Relaxed surfaces of Ba3ZnTa2O9 (P-3m1)

Miller indices refer to the conventional cell with roughly a = 5.9 Å, c = 7.2 Å. A slab's termination, or an adsorbate's site, needn't be the most stable one. Unless it was free, the lattice is the bulk crystal's, which may come from another functional.

A (01-12) slab (12 Ba, 36 O, 8 Ta and 4 Zn atoms), relaxed in r2SCAN:
60
Lattice="5.7844 0 0 0 12.2882 0 0 0 27.4019" pbc="T T F"
O 2.845 1.837 7.497
O 2.845 6.591 8.517
Ba 5.736 6.805 8.479
Ta 2.845 0.373 8.581
O 1.32 11.621 8.807
O 4.37 11.619 8.805
Ba 2.843 3.939 9.258
O 5.74 4.325 9.343
Zn 5.737 10.258 9.5
O 1.392 8.735 9.807
O 4.297 8.733 9.809
O 2.846 1.275 10.224
Ta 2.844 7.506 10.152
Ba 5.737 1.302 10.429
O 1.402 6.166 10.859
O 4.285 6.163 10.857
Ta 5.737 4.704 11.255
Ba 2.844 10.815 11.313
O 5.735 10.9 11.404
O 1.357 3.417 11.637
O 4.332 3.417 11.636
Ba 5.736 8.117 12.247
O 2.844 8.227 12.245
Zn 2.845 2.058 12.337
O 1.344 0.596 12.761
O 4.345 0.598 12.761
O 5.736 5.373 13.142
Ba 2.844 5.382 13.192
Ta 5.736 11.629 13.22
O 1.398 10.21 13.701
O 4.29 10.211 13.701
Ba 5.737 2.752 14.21
Ta 2.844 8.792 14.182
O 2.844 2.761 14.26
O 1.452 7.536 14.641
O 4.236 7.537 14.641
Zn 5.737 6.076 15.065
Ba 2.844 0.017 15.155
O 5.736 12.194 15.157
O 1.44 4.716 15.766
O 4.249 4.716 15.765
O 2.843 9.521 15.997
Ta 2.844 3.429 16.147
Ba 5.736 9.607 16.088
O 1.393 1.97 16.545
O 4.294 1.968 16.543
Ba 2.845 6.831 16.973
O 5.738 6.858 17.178
Ta 5.736 0.627 17.25
O 1.405 11.689 17.593
O 4.284 11.687 17.595
Zn 2.845 10.163 17.902
O 2.848 3.809 18.059
Ba 5.735 4.195 18.144
O 1.478 8.803 18.597
O 4.212 8.801 18.595
Ta 5.738 7.76 18.821
Ba 2.844 1.328 18.923
O 5.737 1.542 18.885
O 5.737 6.297 19.905

A (11-21) slab (12 Ba, 36 O, 8 Ta and 4 Zn atoms), relaxed in r2SCAN with the first 22 atoms held:
60
Lattice="9.1695 0 0 3.6961 8.3916 0 0 0 27.3709" pbc="T T F"
O 8.187 1.422 11.873
Ba 5.564 5.623 11.913
Zn 0.936 0.61 12.346
O 5.521 0.61 12.346
O 2.784 4.806 12.346
Ba 9.173 3.99 12.779
O 6.55 8.191 12.819
O 6.426 3.16 13.167
Ta 8.248 7.373 13.215
O 3.658 7.335 13.259
Ba 3.696 2.411 13.685
O 10.129 6.607 13.685
O 7.431 5.878 14.112
O 0.967 1.661 14.204
Ta 2.84 5.84 14.156
Ba 7.388 0.832 14.592
O 4.539 5.022 14.552
O 4.608 0.015 15.025
O 1.872 4.211 15.025
Zn 6.456 4.211 15.025
O 8.374 3.4 15.498
Ba 5.524 7.59 15.458
O 1.988 0.108 8.11
O 12.262 7.644 8.407
Ba 5.424 3.516 8.507
O 2.929 2.882 8.875
Ta 4.787 7.11 8.903
O 6.485 5.913 8.992
Ba 9.314 1.883 9.197
O 6.275 1.278 9.726
O 3.863 5.339 9.739
Zn 8.169 5.316 9.888
O 10.114 4.679 10.028
Ba 3.689 0.525 10.089
Ta 2.683 3.863 10.447
O 7.339 3.667 10.494
O 4.764 7.896 10.604
Ba 11.066 7.263 10.816
O 4.589 3.031 11.055
O 1.842 2.312 11.326
Ta 6.461 2.186 11.46
O 8.322 6.502 11.462
O 5.577 2.502 15.932
O 11.918 6.714 15.898
Ta 10.095 2.6 15.984
Ba 9.218 6.009 16.321
O 2.857 1.826 16.364
O 9.224 1.103 16.844
Ta 4.713 1.119 16.958
O 6.354 5.266 16.979
O 6.426 0.159 17.311
Ba 3.523 4.288 17.388
O 10.128 3.754 17.536
Zn 12.013 7.914 17.468
O 7.361 7.801 17.768
Ba 7.387 2.976 18.183
O 4.787 2.194 18.442
Ta 6.206 6.449 18.418
O 4.353 6.87 18.366
O 6.817 5.35 19.694

A (11-20) slab (12 Ba, 36 O, 8 Ta and 4 Zn atoms), relaxed in r2SCAN:
60
Lattice="7.1148 0 0 0 10.0189 0 0 0 27.3688" pbc="T T F"
O 4.85 5.857 8.011
O 2.347 4.065 8.086
O 0.146 7.618 8.3
Ba 2.401 6.622 8.953
Ta 5.832 6.797 9.22
O 2.211 1.564 9.312
Ba 4.736 3.583 9.312
O 4.698 8.408 9.307
O 0.055 4.888 9.443
Ba 7.108 9.934 9.383
Ta 1.373 3.401 9.475
Zn 3.49 0.02 9.663
O 7.047 2.41 10.619
O 2.207 9.058 10.745
O 4.818 0.895 10.754
O 4.805 5.896 10.756
O 2.398 4.038 10.861
O 6.981 7.553 10.998
O 0.009 0.028 12.218
Ta 5.9 1.691 12.188
O 4.847 3.299 12.21
Ba 7.072 5.056 12.227
Ta 1.212 8.304 12.229
Ba 4.693 8.289 12.249
Ba 2.416 1.648 12.323
Zn 3.618 5.06 12.251
O 2.268 6.707 12.261
O 4.818 0.878 13.567
O 0.039 2.534 13.555
O 2.326 9.168 13.583
O 2.326 4.159 13.786
O 4.818 5.888 13.802
O 0.039 7.543 13.814
Ba 2.416 6.658 15.045
Ba 7.072 0.047 15.142
Zn 3.618 0.05 15.118
O 2.268 1.697 15.108
Ta 1.212 3.295 15.14
Ba 4.693 3.279 15.12
O 0.009 5.037 15.151
Ta 5.9 6.701 15.18
O 4.847 8.308 15.159
O 6.981 2.544 16.371
O 2.398 9.048 16.508
O 4.805 0.886 16.613
O 2.207 4.049 16.624
O 4.818 5.905 16.615
O 7.047 7.419 16.75
Zn 3.49 5.029 17.706
Ta 1.373 8.411 17.893
O 0.055 9.898 17.926
Ba 7.108 4.924 17.986
Ta 5.832 1.788 18.149
O 4.698 3.399 18.062
O 2.211 6.573 18.057
Ba 4.736 8.593 18.057
Ba 2.401 1.613 18.415
O 0.146 2.609 19.068
O 2.347 9.075 19.283
O 4.85 0.848 19.358

A (10-11) slab (18 Ba, 54 O, 12 Ta and 6 Zn atoms), relaxed in r2SCAN with the first 36 atoms held:
90
Lattice="9.1695 0 0 -3.649 10.9783 0 0 0 28.0881" pbc="T T F"
O 4.608 0.008 11.996
Zn -0.889 2.752 11.996
O 3.696 2.752 11.996
O 2.784 5.497 11.996
Zn -2.713 8.242 11.996
O 1.872 8.242 11.996
O 6.363 2.115 12.685
Ba 5.564 4.897 12.699
O 4.539 7.604 12.685
Ba 3.739 10.386 12.699
O 0.086 1.5 13.425
Ta 4.665 1.551 13.398
O -0.858 4.339 13.425
O -1.739 6.989 13.425
Ta 2.84 7.04 13.398
O -2.682 9.828 13.425
O 2.784 0.925 14.044
Ba 1.872 3.67 14.044
O 0.959 6.414 14.044
Ba 0.047 9.159 14.044
Ta 0.903 0.3 14.691
O 5.482 0.351 14.663
O 4.601 3.001 14.663
Ta -0.922 5.789 14.691
O 3.658 5.84 14.663
O 2.777 8.49 14.663
Ba 7.349 2.443 15.389
O 6.55 5.225 15.403
Ba 5.524 7.932 15.389
O 4.725 10.714 15.403
O 0.959 1.843 16.092
O 0.047 4.587 16.092
Zn 4.632 4.587 16.092
O -0.865 7.332 16.092
O -1.777 10.076 16.092
Zn 2.807 10.076 16.092
O -1.508 5.862 8.247
O 4.758 9.019 8.214
O 0.627 0.449 8.3
O 6.475 3.416 8.294
Zn 2.435 0.801 8.508
Ba -0.033 3.17 8.59
Ba -1.743 8.311 8.601
O 2.759 2.472 9.303
Ta 6.446 4.978 9.347
Ta 4.722 10.493 9.35
O 0.054 10.642 9.268
O 1.779 5.102 9.406
O 0.937 7.988 9.396
Ba 3.516 7.238 9.752
Ba 5.479 1.766 9.951
O 4.549 4.634 9.962
O 2.85 10.103 9.985
O 8.16 1.3 10.307
O 6.284 6.752 10.407
Ta 2.694 3.981 10.554
Ta 0.912 9.41 10.559
O 7.46 4.179 10.699
O 5.656 9.698 10.712
O 1.04 3.322 11.339
Ba 0.024 6.136 11.278
O -0.79 8.904 11.299
Ba 1.836 0.663 11.473
Ba 3.708 1.267 16.613
O 2.728 3.874 16.775
Ba 1.869 6.759 16.807
O 0.886 9.477 16.76
O 6.249 0.76 17.376
O 4.402 6.217 17.395
Ta 1.016 3.407 17.529
Ta -0.779 8.861 17.533
O 3.829 8.983 17.667
O 5.604 3.507 17.773
O 8.241 2.756 18.106
O -2.684 8.336 18.128
Ba 0.094 0.008 18.157
Ba -1.55 5.531 18.301
Ta 6.498 1.97 18.738
O 1.049 4.834 18.698
Ta 4.775 7.455 18.74
O 0.084 7.703 18.675
O 1.837 2.156 18.794
O -0.792 10.371 18.811
Ba 3.7 4.409 19.485
Ba 1.991 9.564 19.499
Zn 3.144 1.06 19.585
O 4.797 1.869 19.793
O 5.674 6.184 19.793
O 7.35 0.757 19.868
O 3.286 7.474 19.854

A (10-12) slab (12 Ba, 36 O, 8 Ta and 4 Zn atoms), relaxed in r2SCAN:
60
Lattice="5.7844 0 0 0 12.2882 0 0 0 27.4019" pbc="T T F"
O 4.384 6.139 8.04
O 1.446 10.325 8.024
O 1.492 6.063 8.071
Ba 2.917 8.147 8.771
Ba 2.931 4.267 9.228
Ta 0.035 6.096 9.16
O 5.762 0.057 9.327
O 5.778 4.071 9.397
O 0.128 8.209 9.424
Ta 0.22 10.29 9.401
Ba 2.928 12.282 9.356
Zn 0.017 2.071 9.685
O 4.136 10.219 9.877
O 1.588 2.048 10.806
O 4.269 6.109 10.816
O 4.294 2.09 10.906
O 1.407 6.081 10.884
O 1.263 10.367 10.937
Ta 2.887 2.061 12.22
Ba 5.764 4.204 12.245
Ta 2.868 6.277 12.209
O 2.871 8.185 12.177
Ba 5.753 8.201 12.235
O 2.941 0.092 12.252
O 2.86 4.083 12.285
Ba 5.756 12.273 12.325
Zn 2.794 10.255 12.399
O 4.275 6.168 13.575
O 1.406 2.047 13.655
O 4.298 2.107 13.746
O 1.519 6.203 13.704
O 4.411 10.24 13.698
O 1.383 10.275 13.827
Zn 5.686 6.187 15.003
O 5.752 0.072 15.117
O 0.048 4.063 15.149
Ba 2.863 4.17 15.077
Ta 5.779 2.094 15.182
Ba 2.861 8.242 15.167
O 5.764 8.258 15.225
Ta 5.76 10.166 15.193
Ba 2.872 12.239 15.157
O 1.402 2.065 16.496
O 4.155 6.076 16.465
O 4.299 10.362 16.518
O 4.481 2.107 16.596
O 1.377 10.334 16.585
O 1.244 6.224 17.524
Zn 2.909 2.084 17.716
O 2.886 0.083 18.005
Ba 0.036 4.161 18.046
Ta 3.113 6.153 18.001
O 3.021 8.234 17.978
O 2.87 4.098 18.075
Ta 2.928 10.347 18.242
Ba 0.038 12.176 18.174
Ba 0.024 8.296 18.631
O 4.384 10.38 19.33
O 4.339 6.118 19.378
O 1.491 10.304 19.362

A (10-11) slab (18 Ba, 54 O, 12 Ta and 6 Zn atoms), relaxed in r2SCAN:
90
Lattice="5.7844 0 0 0 17.4029 0 0 0 28.0881" pbc="T T F"
O 4.564 7.22 8.223
O 2.521 9.094 8.177
O 1.61 16.037 8.243
O 5.608 0.703 8.336
Zn 5.773 2.542 8.518
Ba 0.089 9.731 8.534
Ba 2.925 0.878 8.639
O 1.512 3.318 9.232
O 4.29 3.389 9.271
Ta 3.096 7.736 9.272
O 1.42 12.098 9.418
O 4.413 12.069 9.405
Ta 0.212 16.422 9.42
Ba 2.924 14.24 9.76
Ba 0.044 5.803 9.871
O 2.824 5.766 9.942
O 5.768 14.58 10.009
O 4.232 16.85 10.317
O 1.394 8.082 10.423
Ta 2.89 3.835 10.547
O 4.198 8.448 10.607
Ta 0.017 12.494 10.556
O 1.271 17.098 10.76
O 2.912 2.023 11.268
Ba 2.887 10.669 11.258
O 0.049 10.758 11.381
Ba 5.751 1.893 11.528
O 1.394 4.278 11.92
O 4.292 4.346 11.93
Zn 0.069 8.774 11.924
O 4.322 13.097 12.033
O 1.451 13.151 12.032
Zn 2.97 17.35 11.994
O 5.737 6.677 12.575
Ba 2.869 6.902 12.662
O 2.902 15.446 12.689
Ba 5.784 15.423 12.786
Ta 5.775 4.939 13.321
O 1.52 9.194 13.394
O 4.302 9.226 13.429
Ta 2.906 13.616 13.378
O 4.402 0.544 13.452
O 1.405 0.576 13.545
Ba 2.868 2.934 14.044
O 5.728 2.934 14.044
Ba 0.004 11.635 14.044
O 2.87 11.635 14.044
O 1.405 5.291 14.543
O 4.402 5.323 14.636
Ta 2.906 9.654 14.71
O 4.302 14.044 14.659
O 1.52 14.076 14.694
Ta 5.775 0.928 14.767
Ba 5.784 7.847 15.302
O 2.902 7.824 15.399
Ba 2.869 16.368 15.426
O 5.737 16.594 15.513
Zn 2.97 5.92 16.094
O 1.451 10.119 16.056
O 4.322 10.174 16.055
O 4.292 1.521 16.158
O 1.394 1.589 16.168
Zn 0.069 14.496 16.164
Ba 5.751 3.974 16.561
O 0.049 12.512 16.707
O 2.912 3.845 16.82
Ba 2.887 12.601 16.83
O 1.271 6.172 17.328
Ta 2.89 2.032 17.541
Ta 0.017 10.776 17.532
O 4.198 14.822 17.481
O 1.394 15.188 17.665
O 4.232 6.42 17.771
O 2.824 0.101 18.146
O 5.768 8.69 18.079
Ba 0.044 0.064 18.217
Ba 2.924 9.03 18.328
Ta 0.212 6.848 18.668
O 1.42 11.172 18.67
O 4.413 11.201 18.683
O 4.29 2.478 18.817
Ta 3.096 15.534 18.816
O 1.512 2.549 18.856
Ba 2.925 4.989 19.449
Zn 5.773 3.325 19.57
Ba 0.089 13.539 19.554
O 5.608 5.164 19.752
O 1.61 7.234 19.845
O 2.521 14.176 19.911
O 4.564 16.05 19.865
